Relaxed crystal structures

Hf5NbSi4 (P4/m), relaxed in r2SCAN:
{"group": "P4/m", "cell": {"a": 6.909, "c": 3.682}, "sites": [["Hf", "1a", 0, 0, 0], ["Hf", "4k", 0.179, 0.3298, 0.5], ["Nb", "1c", 0.5, 0.5, 0], ["Si", "4j", 0.1244, 0.6236, 0]]}
